Relaxed structures: KLi2LuSb2

In KLi2LuSb2, one Lu atom in 4 was replaced by Ti, Sr or Hf. All runs used one cell of 24 atoms, in which the atoms and the lattice relaxed.

KLi2LuSb2 (P-3m1), relaxed in r2SCAN+rVV10:
{"group": "P-3m1", "cell": {"a": 4.614, "c": 8.534}, "sites": [["K", "1a", 0, 0, 0], ["Li", "2d", "1/3", "2/3", 0.7118], ["Lu", "1b", 0, 0, 0.5], ["Sb", "2d", "1/3", "2/3", 0.3006]]}

Ti substituting for Lu in KLi2LuSb2 (P-3m1), 1 in 4, spin-polarized, relaxed in r2SCAN:
{"group": "P-3m1", "cell": {"a": 9.305, "c": 8.42}, "sites": [["K", "1a", 0, 0, 0], ["K", "3e", 0, 0.5, 0], ["Li", "2d", "1/3", "2/3", 0.3058], ["Li", "6i", 0.1634, 0.3267, 0.6802], ["Lu", "3f", 0, 0.5, 0.5], ["Sb", "2d", "1/3", "2/3", 0.6998], ["Sb", "6i", 0.1655, 0.331, 0.3056], ["Ti", "1b", 0, 0, 0.5]]}

Ti substituting for Lu in KLi2LuSb2 (P-3m1), 1 in 4, spin-polarized, relaxed in PBEsol:
{"group": "P-3m1", "cell": {"a": 9.224, "c": 8.291}, "sites": [["K", "1a", 0, 0, 0], ["K", "3e", 0, 0.5, 0], ["Li", "2d", "1/3", "2/3", 0.3087], ["Li", "6i", 0.1643, 0.3286, 0.6836], ["Lu", "3f", 0, 0.5, 0.5], ["Sb", "2d", "1/3", "2/3", 0.699], ["Sb", "6i", 0.1641, 0.3281, 0.3078], ["Ti", "1b", 0, 0, 0.5]]}

Ti substituting for Lu in KLi2LuSb2 (P-3m1), 1 in 4, spin-polarized, relaxed in r2SCAN+rVV10:
{"group": "P-3m1", "cell": {"a": 9.272, "c": 8.315}, "sites": [["K", "1a", 0, 0, 0], ["K", "3e", 0, 0.5, 0], ["Li", "2d", "1/3", "2/3", 0.3008], ["Li", "6i", 0.1635, 0.3269, 0.6837], ["Lu", "3f", 0, 0.5, 0.5], ["Sb", "2d", "1/3", "2/3", 0.7017], ["Sb", "6i", 0.1655, 0.331, 0.3041], ["Ti", "1b", 0, 0, 0.5]]}

Sr substituting for Lu in KLi2LuSb2 (P-3m1), 1 in 4, relaxed in r2SCAN:
{"group": "P-3m1", "cell": {"a": 9.421, "c": 8.558}, "sites": [["K", "1a", 0, 0, 0], ["K", "3e", 0, 0.5, 0], ["Li", "2d", "1/3", "2/3", 0.2813], ["Li", "6i", 0.1666, 0.3331, 0.7005], ["Lu", "3f", 0, 0.5, 0.5], ["Sb", "2d", "1/3", "2/3", 0.6963], ["Sb", "6i", 0.1723, 0.3445, 0.2973], ["Sr", "1b", 0, 0, 0.5]]}

Sr substituting for Lu in KLi2LuSb2 (P-3m1), 1 in 4, relaxed in PBEsol:
{"group": "P-3m1", "cell": {"a": 9.38, "c": 8.362}, "sites": [["K", "1a", 0, 0, 0], ["K", "3e", 0, 0.5, 0], ["Li", "2d", "1/3", "2/3", 0.292], ["Li", "6i", 0.1667, 0.3333, 0.695], ["Lu", "3f", 0, 0.5, 0.5], ["Sb", "2d", "1/3", "2/3", 0.694], ["Sb", "6i", 0.1721, 0.3442, 0.2988], ["Sr", "1b", 0, 0, 0.5]]}

Sr substituting for Lu in KLi2LuSb2 (P-3m1), 1 in 4, relaxed in r2SCAN+rVV10:
{"group": "P-3m1", "cell": {"a": 9.381, "c": 8.461}, "sites": [["K", "1a", 0, 0, 0], ["K", "3e", 0, 0.5, 0], ["Li", "2d", "1/3", "2/3", 0.2759], ["Li", "6i", 0.1665, 0.333, 0.7049], ["Lu", "3f", 0, 0.5, 0.5], ["Sb", "2d", "1/3", "2/3", 0.6979], ["Sb", "6i", 0.1722, 0.3444, 0.2957], ["Sr", "1b", 0, 0, 0.5]]}

Hf substituting for Lu in KLi2LuSb2 (P-3m1), 1 in 4, spin-polarized, relaxed in r2SCAN:
{"group": "P-3m1", "cell": {"a": 9.213, "c": 8.587}, "sites": [["Hf", "1b", 0, 0, 0.5], ["K", "1a", 0, 0, 0], ["K", "3e", 0, 0.5, 0], ["Li", "2d", "1/3", "2/3", 0.3002], ["Li", "6i", 0.1658, 0.3315, 0.7044], ["Lu", "3f", 0, 0.5, 0.5], ["Sb", "2d", "1/3", "2/3", 0.7003], ["Sb", "6i", 0.1642, 0.3283, 0.3047]]}

Hf substituting for Lu in KLi2LuSb2 (P-3m1), 1 in 4, spin-polarized, relaxed in PBEsol:
{"group": "P-3m1", "cell": {"a": 9.166, "c": 8.419}, "sites": [["Hf", "1b", 0, 0, 0.5], ["K", "1a", 0, 0, 0], ["K", "3e", 0, 0.5, 0], ["Li", "2d", "1/3", "2/3", 0.3044], ["Li", "6i", 0.1659, 0.3318, 0.7022], ["Lu", "3f", 0, 0.5, 0.5], ["Sb", "2d", "1/3", "2/3", 0.6979], ["Sb", "6i", 0.1639, 0.3277, 0.3056]]}

Hf substituting for Lu in KLi2LuSb2 (P-3m1), 1 in 4, spin-polarized, relaxed in r2SCAN+rVV10:
{"group": "P-3m1", "cell": {"a": 9.174, "c": 8.496}, "sites": [["Hf", "1b", 0, 0, 0.5], ["K", "1a", 0, 0, 0], ["K", "3e", 0, 0.5, 0], ["Li", "2d", "1/3", "2/3", 0.2953], ["Li", "6i", 0.1658, 0.3316, 0.7091], ["Lu", "3f", 0, 0.5, 0.5], ["Sb", "2d", "1/3", "2/3", 0.7018], ["Sb", "6i", 0.1642, 0.3284, 0.3033]]}
